Relaxed structures: P42/mnm IrO2(110) on Fm-3m CaS(100)

4 cells of IrO2(110) on 5 of CaS(100), with [1-1-2] along [01-3]; the film is strained by +0.6% and +0.5% in the plane and −0.1% along its normal. The learned potential PET-MAD placed the film on the substrate, for up to three pairs of terminations. DFT then relaxed up to 6 Å on each side of the interface, with the rest of the substrate held and the rest of the film rigid, and the same atoms of each slab alone.

The interface (35 Ca, 32 Ir, 64 O and 35 S atoms), relaxed in r2SCAN+rVV10:
166
Lattice="4.0193 8.0386 0 -8.0386 4.0193 0 0 0 44.8" pbc="T T F"
S -2.006 2.008 7
S -6.026 6.027 7
S -2.006 6.027 7
S 2.013 6.027 7
S -2.006 10.046 7
Ca -4.016 4.017 7.082
Ca 0.003 4.017 7.082
Ca -4.016 8.036 7.082
Ca 0.003 8.036 7.082
Ca -4.016 12.055 7.082
Ca -2.007 2.009 9.84
Ca -6.027 6.028 9.84
Ca -2.007 6.028 9.84
Ca 2.012 6.028 9.84
Ca -2.007 10.047 9.84
S 0 -0.001 9.875
S -4.019 4.019 9.875
S 0 4.019 9.875
S -4.019 8.038 9.875
S 0 8.038 9.875
Ca 0 0 12.698
S -2.01 2.01 12.698
Ca -4.019 4.019 12.698
Ca 0 4.019 12.698
S -6.029 6.029 12.698
S -2.01 6.029 12.698
S 2.01 6.029 12.698
Ca -4.019 8.039 12.698
Ca 0 8.039 12.698
S -2.01 10.048 12.698
S 0 0 15.54
Ca -2.01 2.01 15.54
S -4.019 4.019 15.54
S 0 4.019 15.54
Ca -6.029 6.029 15.54
Ca -2.01 6.029 15.54
Ca 2.01 6.029 15.54
S -4.019 8.039 15.54
S 0 8.039 15.54
Ca -2.01 10.048 15.54
Ca 0 0 18.382
S -2.01 2.01 18.382
Ca -4.019 4.019 18.382
Ca 0 4.019 18.382
S -6.029 6.029 18.382
S -2.01 6.029 18.382
S 2.01 6.029 18.382
Ca -4.019 8.039 18.382
Ca 0 8.039 18.382
S -2.01 10.048 18.382
S 0.001 0 21.141
Ca -6.013 6.041 21.126
Ca 1.995 6.018 21.126
Ca -1.969 2.04 21.19
S -0.044 4.05 21.222
S -3.974 8.008 21.222
Ca -2.049 10.018 21.191
S -3.986 3.942 21.341
Ca -2.009 6.029 21.286
S -0.032 8.116 21.341
S -6.113 5.885 23.697
S 2.098 6.174 23.696
Ca -8.037 4.02 23.921
Ca -4.02 3.989 24.32
Ca 0.335 4.194 24.284
Ca -4.349 7.866 24.283
Ca 0.004 8.069 24.32
S -2.007 6.029 24.571
S -1.524 2.311 24.706
S -2.49 9.749 24.705
O -6.026 8.039 25.925
O -4.016 2.01 26.046
O -4.96 4.988 26.041
O 0.947 7.071 26.041
O -0.349 4.865 26.988
Ir -2.007 6.029 27.008
O -3.664 7.194 26.988
O 0.655 1.864 27.125
Ir -1.039 2.948 27.053
O -2.659 4.126 27.099
O -1.354 7.933 27.099
Ir -2.974 9.111 27.053
O -4.668 10.194 27.125
Ir 1.51 5.53 27.165
Ir -5.523 6.529 27.165
O -1.668 1.077 27.291
Ir -4.509 3.519 27.255
Ir -8.035 4.02 27.271
Ir 0.496 8.54 27.255
O -2.345 10.982 27.291
O -4.017 2.01 28.442
O -5 5.048 28.407
O 0.987 7.01 28.407
O -6.026 8.039 28.353
O -0.956 3.05 29.083
O -2.007 6.029 29.066
O -3.059 9.008 29.083
O 4.017 8.037 29.178
Ir -0.504 1.526 30.326
O -5.671 3.128 30.335
O -3.364 3.904 30.332
Ir -1.503 4.53 30.297
Ir -5.022 5.027 30.336
O 0.357 5.145 30.323
O 2.66 5.907 30.32
O -6.676 6.15 30.319
O -4.373 6.913 30.324
Ir 1.007 7.031 30.336
Ir -2.512 7.527 30.297
Ir -6.027 8.039 30.313
O -0.652 8.154 30.331
O 1.655 8.93 30.336
Ir -3.512 10.531 30.326
Ir -4.018 2.01 30.351
O -1.004 3.014 31.529
O -8.037 4.019 31.529
O -2.008 6.028 31.529
O -3.013 9.043 31.529
O -4.017 2.01 32.278
O -5.022 5.025 32.278
O 1.007 7.035 32.278
O -6.027 8.04 32.278
Ir 0.001 0.003 33.495
O -1.658 1.123 33.506
O 0.653 1.894 33.492
Ir -1.004 3.017 33.495
Ir -4.52 3.517 33.492
O -2.663 4.138 33.506
O -0.352 4.908 33.492
Ir 1.509 5.527 33.492
Ir -2.009 6.032 33.495
Ir -5.525 6.532 33.492
O -3.668 7.152 33.506
O -1.357 7.923 33.492
Ir 0.504 8.541 33.492
Ir -3.014 9.046 33.495
O -4.672 10.167 33.506
O -2.361 10.937 33.492
O 1.993 4.014 34.685
O -5.04 5.019 34.685
O 0.988 7.029 34.685
O -0.016 10.043 34.685
O -0.992 3.023 35.438
O -8.026 4.027 35.438
O -1.997 6.037 35.438
O -3.002 9.052 35.438
Ir -4.003 2.02 36.601
Ir -5.008 5.035 36.601
Ir 1.021 7.044 36.601
Ir -6.013 8.049 36.601
Ir -0.486 1.517 36.686
O -5.651 3.144 36.728
O -3.36 3.908 36.722
Ir -1.491 4.532 36.686
O 0.378 5.154 36.728
O 2.669 5.917 36.722
O -6.656 6.158 36.728
O -4.365 6.922 36.722
Ir -2.496 7.546 36.686
O -0.627 8.168 36.728
O 1.664 8.932 36.722
Ir -3.5 10.561 36.686
O -0.992 3.024 37.826
O -8.025 4.029 37.826
O -1.996 6.038 37.826
O -3.001 9.053 37.826

The strained slab of P42/mnm IrO2(110) alone (32 Ir and 64 O atoms), relaxed in r2SCAN+rVV10:
96
Lattice="4.0193 8.0386 0 -8.0386 4.0193 0 0 0 25.6" pbc="T T F"
O -4.005 2.014 6.872
O -5.01 5.028 6.871
O 1.019 7.037 6.872
O -6.014 8.042 6.872
O -1.64 1.127 8.024
O 0.662 1.895 8.025
Ir -4.508 3.521 8.033
O -2.645 4.141 8.024
O -0.343 4.909 8.025
Ir 1.522 5.53 8.033
Ir -5.512 6.535 8.033
O -3.649 7.156 8.024
O -1.348 7.923 8.025
Ir 0.516 8.545 8.033
O -4.654 10.171 8.024
O -2.353 10.938 8.025
Ir -0.99 3.019 8.114
Ir -8.024 4.023 8.114
Ir -1.995 6.033 8.114
Ir -3 9.047 8.114
O -4.01 2.012 9.258
O -5.015 5.026 9.258
O 1.014 7.035 9.258
O -6.02 8.04 9.258
O -1.017 3.009 10.024
O -2.022 6.023 10.024
O 4.008 8.033 10.024
O -3.026 9.037 10.024
Ir -0.5 1.506 11.221
Ir -4.017 2.009 11.208
O -5.671 3.132 11.205
O -3.368 3.9 11.212
Ir -1.505 4.52 11.221
Ir -5.021 5.024 11.208
O 0.358 5.142 11.205
O 2.661 5.91 11.212
O -6.675 6.147 11.205
O -4.373 6.914 11.212
Ir 1.008 7.034 11.208
Ir -2.51 7.535 11.221
Ir -6.026 8.038 11.208
O -0.647 8.156 11.205
O 1.656 8.924 11.212
Ir -3.514 10.549 11.221
O -1.002 3.013 12.425
O -8.036 4.018 12.425
O -2.007 6.028 12.425
O -3.012 9.042 12.425
O -4.016 2.01 13.175
O -5.02 5.024 13.175
O 1.008 7.034 13.175
O -6.025 8.039 13.175
O -1.657 1.122 14.403
O 0.654 1.893 14.389
Ir -1.003 3.016 14.392
Ir -4.519 3.516 14.389
Ir -8.036 4.021 14.392
O -2.661 4.137 14.403
O -0.35 4.907 14.389
Ir 1.51 5.526 14.389
Ir -2.007 6.031 14.392
Ir -5.524 6.531 14.389
O -3.666 7.151 14.403
O -1.355 7.922 14.389
Ir 0.505 8.54 14.389
Ir -3.012 9.045 14.392
O -4.671 10.166 14.403
O -2.36 10.936 14.389
O 1.995 4.013 15.582
O -5.039 5.018 15.582
O 0.99 7.028 15.582
O -0.015 10.042 15.582
O -0.991 3.022 16.335
O -8.024 4.027 16.335
O -1.995 6.036 16.335
O -3 9.051 16.335
Ir -4.002 2.019 17.498
Ir -5.007 5.034 17.498
Ir 1.022 7.043 17.498
Ir -6.012 8.048 17.498
Ir -0.485 1.516 17.583
O -5.65 3.143 17.625
O -3.359 3.907 17.619
Ir -1.489 4.531 17.583
O 0.379 5.153 17.625
O 2.67 5.916 17.619
O -6.655 6.157 17.625
O -4.364 6.921 17.619
Ir -2.494 7.546 17.583
O -0.626 8.167 17.625
O 1.665 8.931 17.619
Ir -3.499 10.56 17.583
O -0.99 3.023 18.723
O -8.024 4.028 18.723
O -1.995 6.037 18.723
O -3 9.052 18.723
